Relaxed surfaces of TeCa3O6 (R3)

Miller indices refer to the conventional cell with roughly a = 5.7 Å, c = 14.8 Å. A slab's termination, or an adsorbate's site, needn't be the most stable one. Unless it was free, the lattice is the bulk crystal's, which may come from another functional.

A (0001) slab (9 Ca, 18 O and 3 Te atoms), relaxed in r2SCAN with the first 10 atoms held:
30
Lattice="5.6836 0 0 -2.8418 4.9221 0 0 0 28.4851" pbc="T T F"
Ca 0 3.281 12.294
O 1.797 0.386 12.892
O 4.451 1.363 12.892
O 2.278 3.173 12.892
Te 2.842 1.641 13.916
Ca 0 0 14.641
O 3.443 0.233 15.108
O 1.322 1.823 15.108
O 3.76 2.865 15.108
Ca 0 3.281 16.191
Ca 0 0 7.788
O -0.947 1.972 8.117
O 1.608 3.116 8.117
O -0.661 4.756 8.117
Te 0 3.281 9.125
Ca 2.842 1.641 9.456
O 0.666 1.891 10.339
O -1.537 3.4 10.339
O 0.871 4.553 10.339
Ca 0 0 11.322
Ca 2.842 1.641 16.968
O -0.63 1.5 17.834
O 1.858 3.627 17.834
O -1.228 4.718 17.834
Te 0 0 18.898
Ca 0 3.281 19.274
O 4.118 0.075 20.056
O 0.847 1.319 20.056
O 3.56 3.529 20.056
Ca 2.842 1.641 20.751

A (11-20) slab (12 Ca, 24 O and 4 Te atoms), relaxed in r2SCAN with the first 16 atoms held:
40
Lattice="5.8011 0 0 0.2327 8.118 0 0 0 26.1005" pbc="T T F"
O 2.093 7.536 11.021
Te 1.839 1.261 11.585
Ca 4.446 3.05 11.585
Ca 1.859 5.254 11.585
Ca 4.525 7.083 11.585
O 2.026 3.096 12.186
O 3.514 0.926 12.503
O 5.942 5.844 12.907
O 0.837 0.911 13.194
O 3.301 5.775 13.381
O 4.878 3.477 13.863
Ca 4.643 1.195 14.427
Ca 1.508 3.024 14.427
Te 4.856 5.32 14.427
Ca 1.662 7.109 14.427
O 5.043 7.155 15.028
O 1.017 0.998 7.83
O 3.253 5.536 7.826
O 4.923 3.448 8.314
Ca 4.807 1.194 8.637
Ca 1.575 2.929 8.593
Ca 1.812 7.235 8.691
Te 4.735 5.226 8.878
O 4.976 7.111 9.172
O 0.786 5.107 9.395
O 2.966 1.794 10.074
O 0.266 1.731 10.596
O 3.94 5.005 10.56
O 2.648 1.238 15.398
O 0.732 4.981 15.352
O 3.762 4.953 15.966
O 0.22 1.764 16.461
O 1.52 7.493 17.027
Te 1.943 1.17 17.108
Ca 4.971 7.003 17.332
Ca 1.732 5.146 17.412
Ca 4.652 3.367 17.496
O 2.277 2.952 17.651
O 3.431 0.627 18.079
O 5.561 5.138 18.265

A (01-12) slab (9 Ca, 18 O and 3 Te atoms), relaxed in r2SCAN with the first 10 atoms held:
30
Lattice="5.6836 0 0 0 5.8011 0 0 0 25.7043" pbc="T T F"
O 1.609 0.837 11.569
O 0.918 3.514 11.584
Te 0 1.839 11.919
Ca 2.842 4.643 11.853
O 4.638 0.284 12.374
O 4.164 2.925 12.443
Ca 2.842 1.508 13.682
Ca 0 4.446 13.708
O 0.602 2.026 13.754
O 2.278 4.878 14.135
O 3.768 0.397 7.326
Ca 5.62 1.648 7.72
O 4.368 3.52 7.667
Te 2.911 4.668 8.001
O 1.732 3.164 8.336
O 1.357 5.784 8.348
Ca 2.821 1.532 9.719
Ca 0.032 4.334 9.665
O 3.486 4.958 9.755
O 5.142 1.869 10.026
O 3.751 0.736 15.59
O 4.474 3.876 15.56
Ca 0.04 1.818 15.971
Te 2.859 4.846 16.002
O 1.871 3.251 16.419
O 1.308 0.07 16.52
Ca 3.046 1.637 17.706
Ca 5.617 4.37 17.702
O 3.475 5.084 17.806
O 5.096 2.273 18.064

A (10-11) slab (18 Ca, 36 O and 6 Te atoms), relaxed in r2SCAN with the first 22 atoms held:
60
Lattice="5.6836 0 0 0 10.1148 0 0 0 28.9877" pbc="T T F"
O 3.76 4.436 12.166
O 0.918 9.494 12.166
O 2.278 2.24 12.594
O 5.12 7.297 12.594
Ca 0 1.639 12.685
Ca 2.842 6.697 12.685
O 1.322 4.774 13.152
O 4.164 9.832 13.152
Te 2.842 3.706 13.711
Te 0 8.763 13.711
O 4.451 2.827 14.306
O 1.609 7.884 14.306
O 0.602 0.233 14.656
O 3.443 5.29 14.656
Ca 0 4.924 15.028
Ca 2.842 9.981 15.028
O 1.797 3.144 15.23
O 4.638 8.201 15.23
Ca 0 1.865 16.077
Ca 2.842 6.923 16.077
O 3.76 0.976 16.822
O 0.918 6.033 16.822
O 0.941 2.404 7.624
Ca 2.692 0.783 7.925
Ca 0.243 4.701 7.951
O 2.238 5.755 8.053
O 2.013 8.523 8.344
O 4.016 2.826 8.43
O 4.921 0.239 8.486
Te 5.554 1.921 9.126
O 4.667 6.377 9.15
Te 2.889 7.091 9.184
O 1.484 1.094 9.873
O 0.485 3.636 9.957
Ca 0.124 8.767 9.976
Ca 2.766 3.269 10.343
O 3.605 8.344 10.448
O 1.786 6.512 10.601
O 4.548 1.622 10.757
Ca 5.649 5.393 11.335
Ca 2.888 0.159 11.4
Ca 2.835 3.36 17.241
O 5.101 3.875 17.262
Ca 0.034 8.371 17.254
O 2.358 8.828 17.361
O 4.183 6.485 17.794
O 1.296 1.207 17.949
Te 2.923 0.259 18.409
Te 5.654 5.416 18.41
O 4.545 9.454 18.924
O 1.487 4.3 18.957
Ca 5.575 2.586 19.243
Ca 2.842 7.369 19.338
O 3.475 1.839 19.356
O 0.635 6.917 19.371
O 4.533 4.676 19.795
O 2.177 9.48 19.946
Ca 2.536 3.298 20.691
Ca 0.247 10.064 20.653
O 0.824 1.976 21.107

A (01-18) slab (21 Ca, 42 O and 7 Te atoms), relaxed in r2SCAN with the first 27 atoms held:
70
Lattice="5.6836 0 0 0 13.9703 0 0 0 27.6022" pbc="T T F"
Ca 2.842 3.084 11.639
Te 2.842 10.109 11.748
O 0.602 13.82 11.665
O 5.12 6.573 11.947
O 3.76 11.668 12.449
O 1.609 4.873 12.566
O 1.322 10.689 12.806
O 4.638 3.955 12.901
Ca 0 1.846 13.033
Ca 0 8.816 12.991
Ca 0 12.43 13.324
Te 0 5.485 13.434
O 3.443 9.195 13.35
O 2.278 1.949 13.632
O 0.918 7.044 14.134
O 4.451 0.248 14.252
O 4.164 6.064 14.491
O 1.797 13.301 14.586
Ca 2.842 4.191 14.677
Ca 2.842 11.192 14.719
O 0.602 4.571 15.036
Ca 2.842 7.805 15.01
Te 2.842 0.86 15.119
O 5.12 11.295 15.318
O 3.76 2.419 15.82
O 1.609 9.594 15.937
O 1.322 1.44 16.177
O 4.415 5.026 7.442
O 2.05 3.805 7.944
Ca 2.852 1.729 8.219
O 5.041 1.808 8.539
Te 3.004 5.335 8.573
Ca 0.066 3.945 9.074
O 1.576 0.19 9.18
O 3.658 7.019 9.164
O 1.347 5.907 9.373
O 4.659 13.213 9.547
Ca 5.658 7.619 9.921
Te 5.664 0.792 10.029
O 3.661 4.497 10.114
O 2.242 11.15 10.293
Ca 0.004 11.417 10.271
O 0.904 2.364 10.696
O 4.509 9.522 10.916
Ca 2.829 13.37 10.989
O 4.136 1.332 11.115
O 1.761 8.569 11.275
Ca 2.841 6.511 11.415
Ca 5.67 13.59 16.249
O 4.686 8.679 16.347
Ca 0.016 6.496 16.374
Ca 0.031 3.161 16.684
O 3.435 13.911 16.78
Te 0.017 10.248 16.858
O 2.234 6.753 17.087
O 0.931 11.86 17.447
O 4.372 5.064 17.627
O 1.721 4.17 17.866
Ca 2.84 8.848 17.874
O 4.116 10.781 17.87
Ca 3.045 2.3 18.045
Ca 2.839 12.438 18.212
O 0.682 9.356 18.461
O 5.122 2.186 18.647
Te 2.768 5.623 18.603
O 3.647 7.247 19.299
Ca 5.546 4.127 19.548
O 1.149 6.113 19.566
Ca 5.642 7.827 19.825
O 3.356 4.498 20.002

A (10-10) slab (21 Ca, 42 O and 7 Te atoms), relaxed in r2SCAN with the first 30 atoms held:
70
Lattice="5.6836 0 0 0 14.3516 0 0 0 28.1457" pbc="T T F"
O 4.638 10.773 12.046
O 1.322 3.422 12.25
O 0.602 12.989 12.199
Te 2.842 2.23 12.432
Ca 2.842 5.391 12.432
Ca 2.842 9.289 12.432
Ca 2.842 12.522 12.432
O 5.12 5.989 12.541
O 4.451 1.205 12.71
O 0.918 8.206 12.848
O 1.797 1.205 13.686
O 3.443 3.422 13.839
O 4.164 8.206 13.89
Ca 0 2.955 14.073
Te 0 7.014 14.073
Ca 0 10.175 14.073
Ca 0 14.073 14.073
O 2.278 10.773 14.181
O 1.609 5.989 14.351
O 3.76 12.989 14.489
O 4.638 5.989 15.327
O 0.602 8.206 15.48
O 1.322 12.989 15.531
Ca 2.842 0.608 15.714
Ca 2.842 4.505 15.714
Ca 2.842 7.738 15.714
Te 2.842 11.798 15.714
O 5.12 1.205 15.822
O 4.451 10.773 15.991
O 0.918 3.422 16.13
Ca 5.623 6.888 7.652
O 1.942 5.794 7.839
O 3.69 8.035 7.894
O 1.231 8.165 8.952
Te 2.739 6.893 9.139
Ca 2.892 9.885 9.124
O 4.947 10.84 9.305
O 4.448 5.982 9.416
Ca 2.755 14.042 9.369
O 0.861 13.142 9.555
O 3.376 8.167 10.55
O 1.738 6.042 10.558
Te 5.654 11.813 10.723
O 4.167 13.133 10.662
Ca 5.66 4.566 10.768
Ca 5.637 7.841 10.82
Ca 0.058 0.56 11.046
O 2.254 1.1 10.952
O 1.62 10.834 10.957
O 3.846 3.326 11.228
O 1.752 10.772 16.936
O 4.131 3.415 17.245
Ca 0.057 9.298 17.233
O 3.441 12.896 17.194
Ca 5.618 13.525 17.291
Te 0.01 2.255 17.386
O 1.532 1.067 17.542
Ca 0.068 5.333 17.521
O 2.196 6.294 17.524
O 3.686 8.475 17.655
O 4.658 1.071 18.465
Ca 2.925 10.279 18.735
Ca 2.836 2.472 18.838
O 0.727 3.346 18.762
Te 2.912 7.302 19.035
O 1.348 8.643 19.001
O 4.519 6.283 19.13
O 3.758 8.647 20.222
O 1.963 6.379 20.342
Ca 0.054 7.518 20.504

A (11-26) slab (18 Ca, 36 O and 6 Te atoms), relaxed in r2SCAN with the first 23 atoms held:
60
Lattice="8.1214 0 0 -3.9776 9.0049 0 0 0 26.8198" pbc="T T F"
O 5.867 2.71 11.17
O 1.026 1.992 11.786
O -2.11 8.491 11.99
Ca 1.328 4.174 12.228
Te 5.457 4.204 12.317
O -0.825 4.817 12.25
O 3.616 3.694 12.569
O 5.078 0.027 12.69
Ca 3.176 1.403 12.906
Ca 7.21 1.391 12.871
O 1.89 6.334 13
O 5.17 5.616 13.616
O 6.012 3.11 13.82
Ca -2.65 7.798 14.057
Te 1.48 7.828 14.147
O 3.319 8.441 14.08
O -0.362 7.318 14.399
O 1.101 3.651 14.52
Ca -0.802 5.027 14.736
Ca 3.232 5.015 14.701
O 1.89 0.953 14.83
O 5.17 0.235 15.446
O 2.034 6.734 15.65
O 1.313 4.347 7.609
O 5.029 3.54 8.369
O 2.958 6.496 8.37
Ca 5.118 5.744 8.464
Ca 2.895 2.967 8.802
Te 1.285 5.768 8.792
Ca -1.014 3.242 9.048
O -0.629 5.551 8.951
O 0.753 1.727 9.055
O -2.641 7.902 9.518
O 1.028 7.323 9.925
O 1.971 4.766 10.212
Ca 5.249 0.568 10.341
O 3.084 1.1 10.285
Te 1.204 0.553 10.451
O 7.461 0.137 10.907
O 5.074 5.435 10.904
Ca -1.061 6.8 10.915
Ca 3.277 6.871 10.921
Ca 5.435 2.395 15.791
Te 1.469 2.47 15.992
O 3.3 3.119 15.961
O -0.376 1.97 16.22
Ca 3.362 8.765 16.375
Ca -0.805 8.724 16.524
O 6.005 4.592 16.564
O -2.897 7.401 16.581
O 1.1 3.893 17.349
O 2.01 1.42 17.521
Ca 1.471 5.986 17.644
Te -2.469 5.957 17.779
O -0.702 6.751 17.808
O 5.362 1.942 18.036
O 3.766 5.68 18.055
Ca -0.969 3.116 18.263
Ca 3.574 3.103 18.258
O -2.07 4.911 19.269

A (3-2-18) slab (24 Ca, 48 O and 8 Te atoms), relaxed in r2SCAN with the first 31 atoms held:
80
Lattice="8.1214 0 0 0.1662 12.7608 0 0 0 25.2338" pbc="T T F"
O 7.297 9.256 10.684
O 6.012 11.571 10.814
Te 5.457 9.731 11.077
O 5.078 7.847 11.23
Ca 1.328 9.688 11.161
O 3.616 10.267 11.267
Ca 3.066 3.177 11.416
Ca 7.153 3.194 11.384
O 1.724 1.038 11.656
O 5.003 1.981 11.742
O 3.153 5.407 11.976
O 1.868 7.722 12.105
Te 1.313 5.882 12.369
O 0.935 3.998 12.521
Ca 5.305 5.839 12.453
O 7.593 6.418 12.558
Ca 3.176 12.106 12.675
Ca 7.21 12.089 12.708
O 5.867 9.95 12.948
O 1.026 10.892 13.034
O 7.13 1.558 13.267
O 5.846 3.873 13.397
Ca 1.162 1.99 13.744
Te 5.291 2.033 13.66
O 4.912 0.149 13.812
O 3.449 2.569 13.85
Ca 3.066 8.24 13.999
Ca 7.153 8.257 13.967
O 1.724 6.101 14.239
O 5.003 7.043 14.325
O 3.153 10.47 14.558
Ca 3.577 1.264 7.6
Ca 7.162 1.76 7.656
O 5.645 0.124 7.807
O 1.176 0.798 7.79
O 7.322 4.064 8.057
O 5.055 2.878 8.199
O 6.051 6.438 8.161
Ca 1.4 4.556 8.64
Te 5.534 4.71 8.551
O 3.671 5.16 8.587
Ca 7.07 11.021 8.81
Ca 3.14 10.584 8.931
O 1.957 8.812 9.168
O 5.203 9.706 9.157
O 3.17 0.174 9.479
O 2.016 2.616 9.474
Te 1.344 0.801 9.755
O 7.623 1.424 9.909
O 0.981 11.728 9.858
Ca 5.318 0.728 9.988
Ca 3.151 7.195 10.013
Ca 7.208 7.115 10.091
O 5.848 4.773 10.39
O 0.998 5.793 10.4
O 1.689 0.005 14.724
Te 1.293 10.889 14.949
O 0.963 8.979 15.05
O 7.524 11.368 15.064
Ca 5.258 11.034 15.324
Ca 6.929 4.349 15.428
Ca 3.102 4.361 15.368
O 5.661 2.398 15.477
O 0.882 3.245 15.523
O 7.099 6.664 15.958
Te 5.213 7.079 16.168
O 5.704 8.881 16.243
Ca 1.172 7.021 16.435
O 3.381 7.408 16.418
O 4.974 5.229 16.505
Ca 2.781 0.247 16.795
O 1.446 11.213 16.815
Ca 7.574 12.531 17.018
O 5.116 0.009 17.126
O 2.95 2.654 17.213
Te 1.049 3.099 17.374
Ca 5.213 2.284 17.547
O 1.525 4.909 17.509
O 7.329 3.358 17.694
O 0.856 1.263 17.798

A (12-35) slab (42 Ca, 84 O and 14 Te atoms), relaxed in r2SCAN with the first 48 atoms held:
140
Lattice="11.6023 0 0 2.7842 14.7774 0 0 0 25.9554" pbc="T T F"
O 2.093 3.937 11.42
O 7.894 3.937 11.42
O 5.043 5.654 11.514
O 10.844 5.654 11.514
Te 4.856 12.201 11.476
Te 10.657 12.201 11.476
Ca 1.662 6.245 11.635
Ca 7.463 6.245 11.635
Ca 4.876 0.174 12.193
Ca 10.677 0.174 12.193
O 3.301 13.081 12.201
O 9.102 13.081 12.201
O 1.069 1.438 12.259
O 6.871 1.438 12.259
Ca 4.525 8.984 12.391
Ca 10.326 8.984 12.391
O 5.942 13.518 12.397
O 11.743 13.518 12.397
O 3.747 2.098 12.463
O 9.548 2.098 12.463
Te 2.071 2.889 13.038
Te 7.873 2.889 13.038
O 2.093 9.402 12.981
O 7.894 9.402 12.981
O 5.043 11.119 13.075
O 10.844 11.119 13.075
Ca 7.463 11.71 13.196
Ca 13.264 11.71 13.196
O 6.318 3.769 13.762
O 12.119 3.769 13.762
Ca 4.876 5.639 13.755
Ca 10.677 5.639 13.755
O 6.871 6.903 13.82
O 12.672 6.903 13.82
O 3.158 4.206 13.958
O 8.959 4.206 13.958
O 3.747 7.563 14.024
O 9.548 7.563 14.024
Ca 4.525 14.449 13.952
Ca 10.326 14.449 13.952
O 5.11 0.09 14.542
O 10.911 0.09 14.542
O 2.258 1.806 14.636
O 8.059 1.806 14.636
Te 2.071 8.354 14.599
Te 7.873 8.354 14.599
Ca 4.679 2.397 14.757
Ca 10.48 2.397 14.757
O 6.036 0.993 7.194
O 0.352 0.734 7.387
Ca 10.071 13.871 7.365
O 8.929 12.173 7.655
O 12.153 14.632 7.777
O 6.365 14.671 8.003
O 4.637 7.69 8.302
O 2.316 9.48 8.339
O 2.555 10.92 8.25
Ca 2.312 7.34 8.357
Ca 7.871 7.455 8.402
O 10.213 7.859 8.357
Ca 9.578 10.265 8.37
Te 10.54 1.158 8.475
O 7.448 9.575 8.525
Te 4.827 1.162 8.573
Ca 4.647 9.952 8.746
Ca 7.215 12.659 8.968
O 3.354 2.235 9.149
O 9.054 2.155 9.14
Ca 1.769 3.947 9.134
Ca 7.613 3.942 9.085
O 11.624 2.573 9.227
O 3.602 5.348 9.227
O 12.242 5.956 9.189
Ca 13.152 12.722 9.246
O 9.407 5.373 9.253
O 6.464 5.851 9.28
Ca 1.737 0.435 9.358
O 5.949 2.47 9.434
O 4.751 13.023 9.763
O 10.804 13.239 9.848
O 10.945 0.063 9.938
Te 4.828 6.68 9.895
Te 10.592 6.765 9.874
O 8.198 14.722 9.889
Ca 7.633 0.665 10.306
O 3.247 7.614 10.613
Ca 1.857 9.571 10.636
O 9.03 7.632 10.719
Ca 7.609 9.556 10.73
O 9.657 10.752 10.683
Ca 10.3 3.577 10.832
O 5.931 8.017 10.755
O 11.757 8.033 10.759
O 3.913 10.631 10.8
Ca 4.455 3.556 10.858
O 12.355 11.43 10.925
O 6.539 11.46 10.872
O 12.094 9.255 15.186
Ca 10.629 11.138 15.241
Ca 7.431 5.168 15.348
O 6.306 9.131 15.338
Ca 4.85 11.094 15.307
O 6.94 12.361 15.352
O 12.601 12.429 15.388
Ca 1.963 5.234 15.547
O 3.109 9.688 15.531
O 9.564 13.053 15.539
O 8.894 9.667 15.554
O 3.665 12.992 15.553
O 4.961 5.6 15.98
O 11.102 5.856 16.137
O 2.247 7.327 16.241
Te 7.887 13.856 16.213
Te 13.641 13.893 16.217
O 8.157 7.187 16.285
Ca 10.524 8.318 16.427
Ca 4.606 7.953 16.489
O 3.987 3.267 16.782
O 9.715 3.356 16.795
O 6.211 14.566 16.822
O 11.998 14.716 16.809
Ca 2.244 1.698 16.905
Ca 7.86 1.743 16.917
O 0.414 0.431 17.014
O 6.165 0.462 17.006
Ca 13.208 10.735 16.972
Ca 7.359 10.778 17.052
O 6.838 4.23 17.449
O 11.005 10.658 17.416
Te 10.835 4.628 17.468
O 5.238 10.981 17.5
O 0.916 3.93 17.584
Ca 10.566 12.942 17.632
Te 4.965 4.749 17.688
Ca 4.599 13.052 17.709
O 8.205 12.748 17.756
O 13.788 12.781 17.782
Ca 7.676 6.329 18.284
O 5.583 6.653 18.264
O 9.962 5.521 18.79

A (10-14) slab (24 Ca, 48 O and 8 Te atoms), relaxed in r2SCAN with the first 32 atoms held:
80
Lattice="5.6836 0 0 0 16.2427 0 0 0 26.6175" pbc="T T F"
O 3.443 7.13 11.608
O 3.443 15.252 11.608
O 2.278 3.449 11.667
Te 2.842 5.291 11.742
O 2.278 11.571 11.667
Te 2.842 13.412 11.742
Ca 2.842 1.162 11.836
Ca 2.842 9.283 11.836
Ca 0 3.01 12.086
Ca 0 7.044 12.123
Ca 0 11.131 12.086
Ca 0 15.165 12.123
O 4.451 4.912 12.734
O 4.451 13.033 12.734
O 0.918 0.86 12.957
O 0.918 8.981 12.957
O 1.797 5.701 13.309
O 1.797 13.822 13.309
O 4.164 1.702 13.571
O 4.164 9.823 13.571
O 0.602 2.987 14.507
O 0.602 11.108 14.507
Te 0 1.147 14.641
O 5.12 7.427 14.567
Te 0 9.269 14.641
O 5.12 15.548 14.567
Ca 0 5.139 14.736
Ca 0 13.26 14.736
Ca 2.842 2.9 15.022
Ca 2.842 6.987 14.986
Ca 2.842 11.021 15.022
Ca 2.842 15.109 14.986
O 4.219 1.837 7.778
O 2.13 13.416 7.937
O 3.937 9.47 8.105
O 0.694 3.117 8.646
O 0.368 11.11 8.626
O 5.459 7.437 8.674
Ca 0.134 13.447 8.739
Ca 2.714 11.505 8.841
O 5.223 15.758 8.787
Te 5.598 1.35 8.916
Ca 0.035 5.233 8.989
Te 5.57 9.341 9.006
Ca 2.868 15.064 9.098
Ca 2.863 2.942 9.241
Ca 3.089 7.434 9.276
O 1.639 0.934 9.658
O 1.65 9.081 9.679
O 3.743 5.023 9.94
O 3.892 13.09 10.122
O 4.646 1.792 10.475
O 1.34 5.829 10.625
O 4.797 9.436 10.684
O 1.32 13.958 10.675
O 1.637 8.945 15.591
O 1.563 0.653 15.662
O 3.701 4.891 15.716
O 3.703 13.03 15.734
O 4.593 1.36 16.194
O 4.574 9.757 16.159
O 1.341 5.789 16.411
O 1.279 13.851 16.726
O 2.307 3.243 17.25
O 3.483 6.951 17.447
O 2.206 11.44 17.422
Te 2.952 13.205 17.44
Ca 0.021 15.76 17.413
Te 2.852 5.108 17.482
O 3.433 15.069 17.516
Ca 2.628 8.972 17.71
Ca 2.76 1.12 17.769
Ca 0.005 10.798 17.885
Ca 0.044 6.733 18.186
O 4.431 4.656 18.408
Ca 0.436 3.243 18.582
O 0.649 8.883 18.553
O 4.31 12.68 18.564
O 0.808 1.041 18.668
O 1.68 5.208 18.961

A (2-1-16) slab (18 Ca, 36 O and 6 Te atoms), relaxed in r2SCAN with the first 20 atoms held:
60
Lattice="8.1214 0 0 -3.9776 9.0049 0 0 0 25.1797" pbc="T T F"
Ca 3.066 3.148 11.204
Ca -0.968 3.16 11.17
O 1.868 7.745 11.234
O 3.153 5.435 11.438
O 1.724 1.065 11.749
O 5.003 2.01 11.698
Ca 5.305 5.931 11.848
Te 1.313 5.961 11.759
O -0.528 6.519 11.87
O 0.935 4.119 12.18
Ca -0.968 8.541 13
Ca 3.066 8.529 13.034
O 5.846 4.121 13.064
O 7.13 1.811 13.268
O -3.118 7.391 13.528
Te 5.291 2.337 13.589
O 1.724 6.446 13.579
Ca 1.162 2.307 13.678
O 3.449 2.895 13.7
O 4.912 0.495 14.01
O -2.013 5.965 7.479
Ca 3.603 0.697 7.617
Ca 7.151 1.238 7.668
O -0.801 3.574 7.742
O 4.995 2.487 7.87
O 1.176 0.378 7.967
O 1.642 8.658 8.05
Te 5.534 4.314 8.088
O 3.68 4.846 8.107
Ca 1.398 4.135 8.236
Ca 3.084 6.934 9.265
O 1.936 2.409 9.41
Ca -0.972 6.763 9.451
O 3.194 0.025 9.68
O 1.028 5.658 9.78
Te 1.344 0.622 9.902
O 5.862 4.606 9.908
O 7.6 1.173 9.963
Ca 5.341 0.519 10.165
O -3.065 7.768 10.235
Ca 3.012 5.005 14.838
O 1.661 0.533 14.87
Ca -1.129 4.999 14.867
O -0.999 7.263 15.079
O 0.879 3.876 15.19
O 5.766 2.894 15.365
O 3.371 8.221 15.415
Te -2.861 7.748 15.456
O 4.921 5.838 15.782
Ca 1.076 7.81 15.925
Ca 7.008 1.175 16.671
Ca 2.798 1.1 16.992
O 2.934 3.537 16.951
O 1.59 5.794 16.981
Te 1.044 4.017 17.053
O 4.967 0.621 17.166
Ca 5.097 4.091 17.221
O -2.62 8.288 17.208
O -0.798 4.414 17.257
O 0.763 2.287 17.699

A (01-15) slab (15 Ca, 30 O and 5 Te atoms), relaxed in r2SCAN with the first 19 atoms held:
50
Lattice="5.6836 0 0 2.8418 9.4965 0 0 0 27.4218" pbc="T T F"
O 5.12 7.175 11.557
O 4.164 1.881 11.672
Ca 2.842 3.687 11.873
Ca 2.842 0.071 12.187
O 0.602 0.508 12.473
O 7.292 5.612 12.469
O 4.638 4.768 12.961
Te 5.684 6.368 13.214
Ca 5.684 2.716 13.466
O 6.602 8.026 13.627
O 2.278 2.923 14.037
O 4.164 7.126 14.152
Ca 2.842 8.931 14.353
Ca 2.842 5.316 14.667
O 4.451 1.36 14.949
O 6.285 5.752 14.953
O 1.797 0.516 15.44
Te 2.842 2.116 15.694
Ca 5.684 7.96 15.945
O 4.337 4.938 7.262
O 1.977 3.7 7.851
Te 2.926 5.263 8.389
Ca 5.686 3.939 8.899
O 3.632 6.931 8.944
O 5.019 1.685 9.034
O 6.965 5.922 9.11
Ca 2.788 2.037 9.163
Ca 5.643 7.754 9.387
O 3.579 4.338 9.897
O 1.606 0.209 9.998
O 7.392 8.955 10.578
Te 5.666 1.032 10.693
O 1.038 2.67 10.855
Ca 2.838 7.053 11.122
O 3.787 3.759 16.06
O 1.349 2.867 16.622
O 7.919 8.318 16.573
Ca 5.724 4.654 16.811
Ca 5.661 1.093 17.095
O 4.374 6.689 17.358
O 3.419 1.512 17.491
O 7.417 5.867 17.732
Te 2.778 7.421 18.229
Ca 3.061 4.071 18.315
O 3.683 9.11 18.656
O 5.148 4.043 18.893
O 6.846 8.055 19.114
Ca 2.808 0.28 19.184
Ca 5.557 6.11 19.443
O 3.353 6.503 19.784
